Relaxed surfaces of SeTi8Ge16O47 (P1)

Miller indices refer to the conventional cell with roughly a = 10.0 Å, b = 8.9 Å, c = 11.2 Å, alpha = 90.0°, beta = 109.9°, gamma = 90.0°. A slab's termination, or an adsorbate's site, needn't be the most stable one. Unless it was free, the lattice is the bulk crystal's, which may come from another functional.

A (100) slab (32 Ge, 94 O, 2 Se and 16 Ti atoms), relaxed in r2SCAN with the first 84 atoms held:
144
Lattice="8.9053 0 0 -0.103 11.1816 0 0 0 33.3612" pbc="T T F"
O 2.505 1.14 11.537
O 2.329 6.776 11.81
O 8.638 7.976 11.803
O 6.458 9.596 11.824
O 0.129 10.766 11.807
O 8.802 2.387 11.907
O 6.497 3.971 11.857
O 0.122 5.184 11.884
O 3.833 3.432 12.048
O 5.046 0.606 12.071
O 4.97 6.206 12.1
O 3.773 9.015 12.109
Ti 3.513 1.678 13.008
Ti 5.276 4.513 13.096
Ti 5.258 10.081 13.088
Ti 3.428 7.294 13.165
O 2.125 2.184 13.972
O 3.8 0.003 14.112
O 4.924 2.797 14.13
O 3.704 5.589 14.147
O 4.935 8.352 14.129
O 8.773 3.897 14.218
O 8.464 1.098 14.411
O 8.578 6.7 14.392
O 2.254 7.848 14.445
O 0.061 9.502 14.418
O 6.315 5.087 14.486
O 6.315 10.555 14.509
Ge 0.599 2.433 14.801
Ge 7.969 5.206 15.035
Ge 0.621 7.991 15.063
Ge 7.949 10.742 15.09
Ge 5.127 2.788 15.882
Ge 3.587 5.588 15.914
Ge 5.129 8.366 15.883
Ge 3.559 11.123 15.868
O 4.455 1.331 16.544
O 6.767 2.883 16.5
O 1.956 5.747 16.541
O 6.76 8.454 16.492
O 1.927 11.062 16.525
O 4.241 4.119 16.566
O 4.508 6.902 16.568
O 4.25 9.697 16.56
O 8.14 5.192 16.793
O 0.461 7.959 16.827
Se 1.27 2.769 16.933
O 8.147 10.727 16.851
Ti 0.916 0.422 17.84
Ti 0.769 6.268 17.833
Ti 7.815 3.493 17.864
Ti 7.824 8.968 17.885
O 8.227 1.738 18.817
O 0.363 4.631 18.887
O 8.148 7.296 18.91
O 0.419 9.978 18.896
O 4.653 0.026 19.148
O 4.074 2.771 19.104
O 4.507 5.593 19.082
O 4.088 8.398 19.097
O 1.981 0.94 19.243
O 6.673 3.934 19.204
O 1.9 6.779 19.163
O 6.667 9.501 19.172
Ge 5.022 4.078 19.75
Ge 3.541 6.883 19.737
Ge 3.604 1.25 19.796
Ge 5.04 9.675 19.784
Ge 8.067 1.719 20.577
Ge 0.692 4.516 20.612
Ge 8.023 7.272 20.686
Ge 0.587 10.087 20.654
O 2.395 4.563 20.98
O 8.631 0.218 21.246
O 6.451 1.837 21.267
O 0.121 3.007 21.251
O 8.692 5.81 21.35
O 6.387 7.394 21.3
O 0.012 8.607 21.327
O 2.219 10.199 21.253
O 4.936 4.029 21.515
O 3.723 6.855 21.491
O 4.86 9.63 21.543
O 3.766 1.257 21.553
Se 0.619 10.216 6.781
O 8.351 1.867 7.46
O 0.26 4.583 7.462
O 8.323 7.336 7.525
Ti 8.222 0.374 8.411
Ti 0.491 3.107 8.442
Ti 8.207 5.85 8.471
Ti 0.495 8.571 8.481
O 8.124 9.513 9.434
O 0.631 1.121 9.47
O 2.004 3.376 9.538
O 0.68 6.593 9.493
O 6.781 0.541 9.579
O 4.589 2.155 9.628
O 8.116 3.826 9.566
O 4.231 4.945 9.638
O 6.775 6.144 9.649
O 4.145 10.507 9.645
O 4.532 7.743 9.685
O 1.919 8.887 9.688
Ge 5.182 0.651 10.272
Ge 3.595 3.447 10.257
Ge 5.167 6.249 10.313
Ge 3.533 9.023 10.323
Ge 0.82 1.091 11.204
Ge 0.711 6.667 11.241
Ge 8.064 9.484 11.198
Ge 8.117 3.85 11.311
Ti 3.34 5.18 22.455
Ti 5.386 2.442 22.586
Ti 5.299 8.045 22.591
Ti 3.263 10.832 22.595
O 1.805 5.392 23.379
O 6.831 2.786 23.604
O 6.73 8.428 23.608
O 1.805 11.176 23.592
O 4.757 1.068 23.822
O 3.994 3.872 23.764
O 4.667 6.673 23.812
O 3.899 9.465 23.831
Ge 0.862 5.275 24.86
O 0.246 6.924 24.944
Ge 7.817 8.074 24.94
Ge 7.849 2.488 25.002
Ge 0.814 10.883 25.008
O 0.251 1.324 25.182
O 8.489 4.117 25.174
O 8.432 9.703 25.167
Ge 3.692 4.076 25.507
Ge 5.042 1.277 25.569
Ge 5.028 6.85 25.552
Ge 3.632 9.647 25.581
O 2.13 4.753 25.962
O 6.643 7.371 26.044
O 6.618 1.868 26.095
O 2.043 10.227 26.087
O 3.891 2.472 26.181
O 4.827 5.236 26.196
O 3.929 8.052 26.239
O 4.732 10.859 26.241

A (100) slab (32 Ge, 94 O, 2 Se and 16 Ti atoms), relaxed in r2SCAN with the first 84 atoms held:
144
Lattice="8.9053 0 0 -0.103 11.1816 0 0 0 33.4144" pbc="T T F"
O 2.132 9.942 11.683
O 5.045 4.929 11.84
O 3.807 7.762 11.823
O 4.931 10.555 11.841
O 8.883 0.474 11.928
O 3.814 2.166 11.858
O 8.688 3.277 12.103
O 0.171 6.079 12.129
O 8.471 8.856 12.122
O 6.425 1.664 12.197
O 2.364 4.425 12.156
O 6.425 7.132 12.22
Ge 0.606 10.191 12.512
Ge 8.079 1.783 12.746
Ge 0.731 4.568 12.774
Ge 8.059 7.319 12.801
Ge 3.697 2.164 13.625
Ge 5.239 4.942 13.594
Ge 3.669 7.7 13.579
Ge 5.134 10.547 13.593
O 6.87 5.031 14.203
O 2.037 7.639 14.235
O 6.774 10.641 14.211
O 4.351 0.696 14.277
O 2.066 2.324 14.251
O 4.618 3.479 14.279
O 4.36 6.274 14.27
O 4.462 9.089 14.255
O 8.25 1.768 14.504
O 0.571 4.536 14.538
O 8.257 7.304 14.562
Se 1.277 10.528 14.644
Ti 0.879 2.845 15.544
Ti 7.925 0.069 15.575
Ti 7.934 5.545 15.596
Ti 0.923 8.18 15.55
O 8.234 9.496 16.527
O 0.473 1.208 16.598
O 8.258 3.873 16.621
O 0.529 6.555 16.607
O 4.617 2.169 16.793
O 4.198 4.975 16.808
O 4.081 10.53 16.815
O 6.783 0.511 16.915
O 2.01 3.356 16.874
O 6.777 6.078 16.883
O 4.66 7.785 16.858
O 1.988 8.699 16.954
Ge 3.651 3.46 17.448
Ge 5.132 0.655 17.461
Ge 5.15 6.251 17.495
Ge 3.611 9.008 17.507
Ge 0.802 1.093 18.323
Ge 8.074 9.478 18.287
Ge 8.133 3.848 18.397
Ge 0.697 6.664 18.365
O 2.505 1.14 18.691
O 6.497 3.971 19.011
O 0.122 5.184 19.038
O 2.329 6.776 18.964
O 8.638 7.976 18.957
O 6.458 9.596 18.978
O 0.129 10.766 18.962
O 8.802 2.387 19.061
O 5.046 0.606 19.226
O 3.833 3.432 19.202
O 4.97 6.206 19.254
O 3.773 9.015 19.264
Ti 3.513 1.678 20.163
Ti 5.276 4.513 20.25
Ti 5.258 10.081 20.242
Ti 3.428 7.294 20.319
O 2.125 2.184 21.126
O 3.8 0.003 21.266
O 4.924 2.797 21.284
O 3.704 5.589 21.301
O 4.935 8.352 21.283
O 8.773 3.897 21.372
O 8.578 6.7 21.547
O 8.464 1.098 21.565
O 6.315 5.087 21.64
O 2.254 7.848 21.599
O 0.061 9.502 21.572
O 6.315 10.555 21.664
O 3.834 0.171 6.872
O 4.533 8.494 6.888
O 4.634 2.947 6.96
O 3.647 5.757 6.987
O 1.815 9.243 7.085
O 6.316 6.223 7.243
O 6.5 0.764 7.258
O 1.918 3.556 7.265
Ge 3.452 9.746 7.496
Ge 3.532 4.138 7.639
Ge 4.886 1.353 7.66
Ge 4.764 6.937 7.665
O -0.022 7.069 7.797
O 0.156 1.459 8.159
O 8.263 4.25 8.239
Ge 0.611 8.646 8.209
O 8.229 9.838 8.243
Ge 7.677 5.905 8.298
Ge 7.762 0.311 8.387
Ge 0.678 3.107 8.408
O 3.707 9.923 9.23
O 4.566 1.581 9.38
O 3.864 4.385 9.364
O 4.516 7.225 9.399
O 1.497 8.263 9.677
O 6.938 0.326 9.919
O 1.544 3.023 9.939
O 6.967 6.034 9.89
Ti 2.965 8.875 10.52
Ti 3.064 3.496 10.758
Ti 5.493 6.429 10.847
Ti 5.504 0.853 10.861
Ge 0.608 2.43 21.952
Ge 7.954 5.208 22.13
Ge 0.635 7.993 22.154
Ge 7.937 10.739 22.174
Ge 3.471 11.108 23.047
Ge 5.153 2.776 23.065
Ge 3.545 5.594 23.114
Ge 5.17 8.374 23.07
O 4.384 1.339 23.699
O 4.258 4.124 23.727
O 4.505 6.907 23.728
O 4.263 9.709 23.717
O 1.864 10.991 23.741
O 6.758 2.831 23.777
O 6.758 8.41 23.806
O 8.075 5.176 23.87
O 1.992 5.72 23.941
O 0.598 7.965 23.899
O 8.007 10.732 23.917
Se 1.44 2.718 24.06
Ti 0.555 0.261 24.942
Ti 8.126 3.188 25.035
Ti 0.433 5.938 24.994
Ti 8.198 8.71 24.97
O 8.397 1.609 25.812
O 8.389 7.228 25.961
O 0.259 9.998 25.974
O 0.075 4.507 26.052

A (1-10) slab (32 Ge, 94 O, 2 Se and 16 Ti atoms), relaxed in r2SCAN with the first 49 atoms held:
144
Lattice="11.1821 0 0 3.342 12.9261 0 0 0 27.2105" pbc="T T F"
O 5.476 10.76 11.308
O 1.26 1.298 11.368
O 3.842 4.189 11.445
O 9.424 4.172 11.35
O 11.088 10.671 11.368
Ge 7.949 4.262 12.24
Ge 2.338 4.257 12.308
Ge 9.63 10.738 12.299
Ge 4.025 10.775 12.26
O 9.052 0.07 12.425
O 10.728 6.472 12.43
O 3.456 0.066 12.481
O 5.104 6.521 12.514
Ti 7.344 0.966 12.905
Ti 9.052 7.431 12.905
Ti 3.346 7.487 12.875
Ti 1.778 1.057 13.036
O 7.852 2.709 13.024
O 3.946 9.203 13.037
O 9.557 9.179 13.075
O 2.22 5.74 13.246
O 2.308 2.824 13.301
O 8.057 5.662 13.317
O 4.015 12.193 13.309
O 9.642 12.152 13.355
O 5.626 1.49 13.89
O 11.21 1.53 13.938
O 7.296 7.955 13.858
O 12.832 8.037 13.856
O 7.452 10.918 14.118
O 12.919 10.969 14.097
O 5.926 4.399 14.16
O 11.269 4.476 14.195
Ti 6.434 6.155 14.337
Ti 11.769 6.223 14.274
Ti 7.916 12.681 14.313
Ti 13.484 12.698 14.284
O 10.076 7.158 14.747
O 2.864 0.702 14.789
O 8.446 0.698 14.752
Ge 7.28 9.377 14.917
Ge 12.815 9.438 14.931
Ge 5.631 2.885 14.971
Ge 11.18 2.935 15.003
Se 4.091 6.56 15.231
O 5.746 9.582 15.692
O 9.67 3.02 15.85
O 4.115 3.06 15.796
O 11.327 9.483 15.825
O 3.581 1.007 7.317
O 5.266 7.419 7.3
O 10.782 7.517 7.299
O 9.067 1.089 7.356
O 4.096 4.109 7.516
O 9.659 4.159 7.534
O 6.037 10.465 7.491
O 11.309 10.642 7.501
Ti 4.357 5.916 8.011
Ti 9.974 5.956 8.016
Ti 6.343 12.265 7.975
Ti 11.567 12.452 8.014
Ge 3.736 2.527 8.237
Ge 5.493 8.925 8.215
Ge 10.998 9.037 8.2
Ge 9.31 2.589 8.289
O 2.759 6.654 8.388
Se 4.016 12.617 8.394
O 6.619 0.207 8.45
O 8.38 6.628 8.484
O 3.939 9.198 9.006
O 2.208 2.733 9.08
O 9.486 9.218 9.098
O 7.786 2.76 9.163
O 12.318 8.838 9.344
O 4.988 2.333 9.455
O 10.588 2.455 9.494
Ge 8.277 8.035 9.546
Ge 2.676 8.06 9.46
O 6.679 8.686 9.489
Ge 0.947 1.638 9.624
Ge 6.544 1.592 9.554
O 5.078 5.974 9.629
O 10.794 5.965 9.598
O 6.941 12.472 9.627
O 12.324 12.469 9.617
O 2.87 7.476 11.114
O 6.756 0.967 11.19
O 12.204 4.25 11.182
O 6.616 4.411 11.158
Ge 10.777 5.231 11.175
Ge 5.143 5.317 11.24
O 8.513 7.45 11.186
O 8.284 10.783 11.211
O 13.875 10.813 11.151
Ge 12.422 11.747 11.193
Ge 6.869 11.775 11.227
Ge 2.8 1.958 16.03
O 7.045 6.215 16.023
O 12.303 6.227 16.022
Ge 10.023 8.364 16.029
O 2.965 9.565 16.042
O 14.044 12.631 16.022
O 8.454 12.668 16.039
Ge 8.385 1.877 16.057
O 1.312 2.836 16.129
O 8.542 9.258 16.092
O 6.878 2.715 16.157
Ge 4.4 8.595 16.191
O 8.474 1.189 17.646
O 2.888 1.283 17.627
O 10.064 7.673 17.624
Ge 7.054 5.723 17.721
Ge 12.565 5.678 17.68
Ge 8.697 12.146 17.712
Ge 14.289 12.069 17.684
O 2.953 4.98 17.849
O 10.257 11.413 17.824
O 4.465 8.288 17.914
O 4.676 11.36 17.896
O 5.731 4.628 18.03
O 8.538 4.884 17.953
O 11.353 4.502 18.134
O 13.041 10.936 18.157
O 7.456 11.007 18.172
O 10.862 0.567 18.74
O 5.283 0.656 18.742
O 12.475 7.103 18.724
O 6.902 7.187 18.691
Ge 4.268 4.792 19.002
Ge 11.525 11.157 19.019
Ge 9.871 4.674 19.069
Ge 5.968 11.228 19.097
Ti 9.282 1.256 19.229
Ti 3.696 1.365 19.207
Ti 10.879 7.756 19.21
Ti 5.381 7.906 19.35
O 9.555 3.065 19.748
O 3.962 3.182 19.691
O 11.135 9.564 19.704
O 4.531 6.292 19.922
O 5.725 9.687 19.938
O 10.095 6.202 19.963
O 11.773 12.655 19.954
O 6.198 12.774 19.952

A (110) slab (32 Ge, 94 O, 2 Se and 16 Ti atoms), relaxed in r2SCAN with the first 56 atoms held:
144
Lattice="11.1821 0 0 3.506 13.0338 0 0 0 27.7415" pbc="T T F"
Ge 0.997 2.675 11.982
Ge 6.621 2.535 12.215
Ge 2.817 9.044 12.156
Ge 8.402 9.067 12.231
O 9.408 0.309 12.385
O 11.21 6.905 12.433
O 3.872 0.307 12.466
O 1.26 4.326 12.514
O 5.626 6.855 12.47
Ti 7.344 5.841 12.936
Ti 1.778 5.977 12.852
Ti 3.428 12.331 12.876
Ti 9.134 12.358 12.934
O 6.779 4.108 12.972
O 2.976 10.577 12.975
O 8.59 10.631 12.986
O 6.652 1.146 13.315
O 2.864 7.706 13.31
O 8.446 7.669 13.312
O 9.052 5.309 13.802
O 3.456 5.365 13.809
O 5.186 11.914 13.819
Se 0.667 1.595 13.94
O 10.81 11.827 13.864
Ti 8.345 0.62 14.22
O 3.562 2.396 14.189
O 8.877 2.371 14.186
Ti 10.142 7.147 14.209
Ti 4.574 7.176 14.227
O 5.07 8.916 14.223
O 10.695 8.883 14.236
Ti 3.01 0.679 14.292
O 13.484 12.6 14.642
O 11.855 6.144 14.655
O 6.3 6.188 14.699
O 8.139 12.665 14.724
Ge 9.052 3.947 14.935
Ge 3.517 3.997 14.92
Ge 5.203 10.529 14.916
Ge 10.833 10.454 14.997
O 10.526 3.917 15.848
O 6.71 10.423 15.777
O 4.948 3.963 15.887
O 9.577 6.859 15.923
O 12.3 10.425 15.93
O 2.502 0.4 16.035
O 7.845 0.439 15.96
O 2.134 4.062 15.969
Ge 11.865 5.015 16.01
Ge 6.288 5.051 16.049
O 4.11 6.877 15.976
O 7.746 4.117 16.062
O 9.506 10.614 16.096
O 3.924 10.71 16.085
Ge 8.031 11.508 16.058
Ge 13.602 11.576 16.068
O 12.947 12.379 7.248
O 5.567 5.859 7.298
O 11.175 5.859 7.292
O 7.341 12.371 7.277
O 12.308 9.279 7.487
O 4.942 2.739 7.596
O 10.577 2.766 7.618
O 6.703 9.261 7.552
Ti 12.006 7.447 7.934
Ti 4.687 0.886 7.985
Ti 10.237 0.916 7.981
Ti 6.403 7.424 7.983
Ge 5.313 4.36 8.242
Ge 7.089 10.869 8.216
Ge 12.682 10.877 8.178
Ge 10.936 4.385 8.276
O 6.281 0.194 8.419
O 7.993 6.743 8.439
O 2.429 6.782 8.355
O 0.639 0.239 8.471
O 6.833 4.177 9.121
O 3.006 10.689 9.088
O 8.598 10.685 9.109
O 1.24 4.296 9.236
O 4.039 4.649 9.42
O 9.637 4.657 9.428
O 5.811 11.133 9.399
O 11.403 11.09 9.369
O 9.338 0.766 9.511
Ge 8.065 5.349 9.534
Ge 2.517 5.465 9.539
O 11.227 7.39 9.534
Ge 4.245 11.848 9.515
Ge 9.853 11.837 9.52
O 3.931 0.727 9.585
O 5.626 7.328 9.581
O 2.354 2.317 10.975
O 10.744 2.588 11.007
Ge 3.843 1.472 11.146
Ge 9.388 1.5 11.086
O 7.952 2.461 11.115
O 2.386 6.251 11.111
Ge 11.182 8.082 11.122
O 4.162 8.985 11.079
O 9.712 8.985 11.1
O 7.841 5.942 11.18
Ge 5.604 8.035 11.162
O 4.021 12.446 11.166
O 9.652 12.427 11.174
O 5.136 2.612 11.332
O 12.504 9.188 11.308
O 6.917 9.152 11.355
Ge 2.122 1.08 17.628
Ge 7.602 1.104 17.576
O 11.877 5.635 17.632
O 6.335 5.722 17.641
Ge 9.425 7.536 17.564
Ge 3.873 7.606 17.577
O 8.05 12.193 17.645
O 13.595 12.362 17.594
O 0.526 1.762 17.663
O 6.065 1.879 17.706
O 2.317 8.362 17.654
O 7.917 8.368 17.738
O 8.908 2.217 17.932
O 10.74 8.645 17.905
O 5.124 8.774 17.957
O 3.289 2.307 18.074
O 9.439 6.153 18.678
O 3.928 6.253 18.721
O 11.164 12.787 18.72
Ge 10.402 1.973 18.829
O 5.67 12.76 18.771
Ge 4.824 2.133 18.937
Ge 6.614 8.621 18.901
Ge 12.234 8.643 18.862
Ti 10.961 5.33 19.135
Ti 5.509 5.587 19.212
Ti 7.262 12.083 19.23
Ti 12.767 12.118 19.161
O 12.554 10.301 19.444
O 10.733 3.56 19.554
O 5.221 3.734 19.603
O 6.969 10.23 19.58
O 4.592 0.636 19.887
O 10.147 0.588 19.899
O 6.342 7.157 19.888
Se 12.101 7.057 20.586
